Relaxed structures: I4mm BaSrTi2O6(100) [perovskite (110)] on F-43m LiZnP(110)

1 cell of BaSrTi2O6(100) on 2 of LiZnP(110), with [010] along [001]; the film is strained by +2.0% and +1.5% in the plane and −0.3% along its normal. The learned potential PET-MAD placed the film on the substrate, for up to three pairs of terminations. DFT then relaxed up to 6 Å on each side of the interface, with the rest of the substrate held and the rest of the film rigid, and the same atoms of each slab alone.

The interface (7 Ba, 22 Li, 42 O, 22 P, 7 Sr, 14 Ti and 22 Zn atoms), relaxed in r2SCAN+rVV10:
136
Lattice="0 5.6894 0 -8.0461 0 0 0 0 56" pbc="T T F"
Li -8.044 5.625 7.549
Li -4.021 5.625 7.549
P -6.033 1.413 7.74
P -2.01 1.413 7.74
Zn -4.023 2.505 8.182
Zn 0 2.505 8.182
Zn -6.033 0.046 9.736
Zn -2.01 0.046 9.736
P -8.045 4.304 9.735
P -4.022 4.304 9.735
Li -6.034 2.892 9.838
Li -2.011 2.892 9.838
P -6.034 1.417 11.792
P -2.011 1.417 11.792
Zn -4.023 2.832 11.786
Zn 0 2.832 11.786
Li -8.044 5.682 11.776
Li -4.021 5.682 11.776
Zn -6.035 0 13.781
Zn -2.011 0 13.781
Li -6.035 2.845 13.781
Li -2.011 2.845 13.781
P -4.023 4.267 13.781
P 0 4.267 13.781
Li -4.023 0 15.793
Li 0 0 15.793
P -6.035 1.422 15.793
P -2.011 1.422 15.793
Zn -4.023 2.845 15.793
Zn 0 2.845 15.793
Zn -6.035 0 17.804
Zn -2.011 0 17.804
Li -6.035 2.845 17.804
Li -2.011 2.845 17.804
P -4.023 4.267 17.804
P 0 4.267 17.804
Li -4.023 0 19.816
Li 0 0 19.816
P -6.035 1.422 19.816
P -2.011 1.422 19.816
Zn -4.023 2.845 19.816
Zn 0 2.845 19.816
Zn -6.035 0 21.827
Zn -2.011 0 21.827
Li -6.035 2.845 21.827
Li -2.011 2.845 21.827
P -4.023 4.267 21.827
P 0 4.267 21.827
P -6.035 1.417 23.821
P -2.011 1.418 23.837
Zn -4.019 2.832 23.838
Zn -0.004 2.832 23.839
Li -4.02 5.682 23.842
Li -0.003 5.681 23.842
Li -6.037 2.841 25.833
P -4.018 4.269 25.833
P -0.007 4.27 25.836
Zn -6.034 0.014 25.875
Zn -2.01 0.014 25.903
Li -2.012 2.816 25.874
Zn -4.024 2.73 27.726
Zn -0.005 2.735 27.733
P -6.036 1.433 27.832
P -2.009 1.404 27.933
Li -8.033 5.486 27.974
Li -3.984 5.486 27.965
O -8.009 4.185 29.39
O -3.992 4.179 29.37
Ba -5.932 0.023 30.627
Sr -1.896 5.661 30.697
Ti -7.873 3.062 30.816
Ti -3.83 3.067 30.795
O -6.03 2.84 30.944
O -1.992 2.962 30.854
O -3.894 1.317 31.9
O -0.052 1.315 31.901
O -7.971 4.291 32.161
O -3.995 4.283 32.157
O -6.02 0.141 33.431
Ti -7.88 0.218 33.446
Ti -3.852 0.216 33.444
O -1.996 0.09 33.512
Sr -5.899 3.05 33.513
Ba -1.903 2.983 33.499
O -7.986 1.561 34.774
O -3.992 1.567 34.758
O -7.986 4.407 34.874
O -3.995 4.386 34.866
Ba -5.922 0.191 36.23
Sr -1.866 0.223 36.233
O -1.997 2.947 36.227
O -6.018 2.968 36.228
Ti -7.879 3.099 36.231
Ti -3.858 3.098 36.231
O -8.008 1.524 37.625
O -3.975 1.535 37.634
O -7.997 4.38 37.599
O -3.983 4.368 37.61
O -6.02 0.103 39.009
O -1.995 0.124 39.009
Ti -7.881 0.253 39.012
Ti -3.856 0.255 39.012
Ba -1.899 3.036 39.011
Sr -5.889 3.068 39.014
O -8.006 1.524 40.391
O -3.974 1.535 40.38
O -7.998 4.379 40.415
O -3.985 4.369 40.406
Ba -5.922 0.191 41.792
Sr -1.866 0.223 41.795
O -1.997 2.947 41.79
O -6.018 2.968 41.79
Ti -7.879 3.099 41.793
Ti -3.858 3.098 41.793
O -8.008 1.524 43.187
O -3.975 1.535 43.197
O -7.997 4.38 43.161
O -3.983 4.368 43.172
Ba -1.899 3.041 44.537
O -6.026 0.091 44.578
Ti -7.863 0.162 44.571
O -1.991 0.168 44.574
Ti -3.86 0.262 44.593
Sr -5.875 3.023 44.551
O -7.896 1.717 45.791
O -3.989 4.318 45.781
O -3.993 1.407 46.064
O -0.003 4.64 46.15
Sr -1.904 0.263 47.293
Ti -7.914 2.792 47.252
O -1.994 2.95 47.278
O -5.972 3.057 47.342
Ti -3.87 3.334 47.285
Ba -5.964 0.176 47.506
O -0.004 1.52 48.441
O -3.819 4.662 48.417

The strained slab of I4mm BaSrTi2O6(100) [perovskite (110)] alone (7 Ba, 42 O, 7 Sr and 14 Ti atoms), relaxed in r2SCAN+rVV10:
70
Lattice="0 5.6894 0 -8.0461 0 0 0 0 32" pbc="T T F"
O -3.818 4.588 6.59
O -0.052 4.589 6.596
Ba -5.947 0.194 7.474
O -5.976 2.942 7.622
Sr -1.923 0.204 7.739
O -1.949 2.81 7.667
Ti -7.974 3.268 7.715
Ti -3.903 3.267 7.712
O -7.987 1.371 8.912
O -3.96 1.374 8.91
O -7.947 4.277 9.208
O -3.986 4.275 9.202
O -5.998 0.126 10.403
O -1.991 0.14 10.424
Ti -7.864 0.265 10.409
Ti -3.879 0.27 10.413
Ba -1.911 3.013 10.466
Sr -5.915 3.067 10.451
O -3.991 1.59 11.748
O -7.979 1.575 11.761
O -8 4.424 11.874
O -3.974 4.414 11.867
Ba -5.92 0.213 13.208
Sr -1.865 0.245 13.211
O -6.017 2.99 13.206
O -1.996 2.969 13.206
Ti -7.878 3.121 13.209
Ti -3.857 3.119 13.209
O -8.007 1.546 14.603
O -3.973 1.556 14.612
O -7.996 4.402 14.577
O -3.982 4.39 14.588
O -6.019 0.124 15.987
O -1.994 0.145 15.987
Ti -7.88 0.275 15.99
Ti -3.855 0.276 15.99
Sr -5.888 3.09 15.992
Ba -1.897 3.058 15.989
O -8.005 1.545 17.369
O -3.973 1.557 17.358
O -7.996 4.401 17.393
O -3.983 4.391 17.384
Ba -5.92 0.213 18.77
Sr -1.865 0.245 18.773
O -6.017 2.99 18.768
O -1.996 2.969 18.768
Ti -7.878 3.121 18.771
Ti -3.857 3.119 18.771
O -7.996 4.402 20.14
O -8.007 1.546 20.165
O -3.973 1.556 20.174
O -3.982 4.39 20.15
Ti -7.861 0.184 21.549
Sr -5.873 3.045 21.529
Ba -1.897 3.062 21.515
O -6.024 0.112 21.556
O -1.989 0.189 21.552
Ti -3.859 0.283 21.571
O -7.895 1.739 22.769
O -3.988 4.339 22.759
O -3.991 1.429 23.042
O -0.002 4.662 23.128
Ti -7.913 2.814 24.23
Sr -1.903 0.284 24.271
O -1.993 2.972 24.256
O -5.971 3.079 24.32
Ti -3.869 3.355 24.263
Ba -5.962 0.198 24.484
O -0.002 1.542 25.419
O -3.817 4.684 25.395
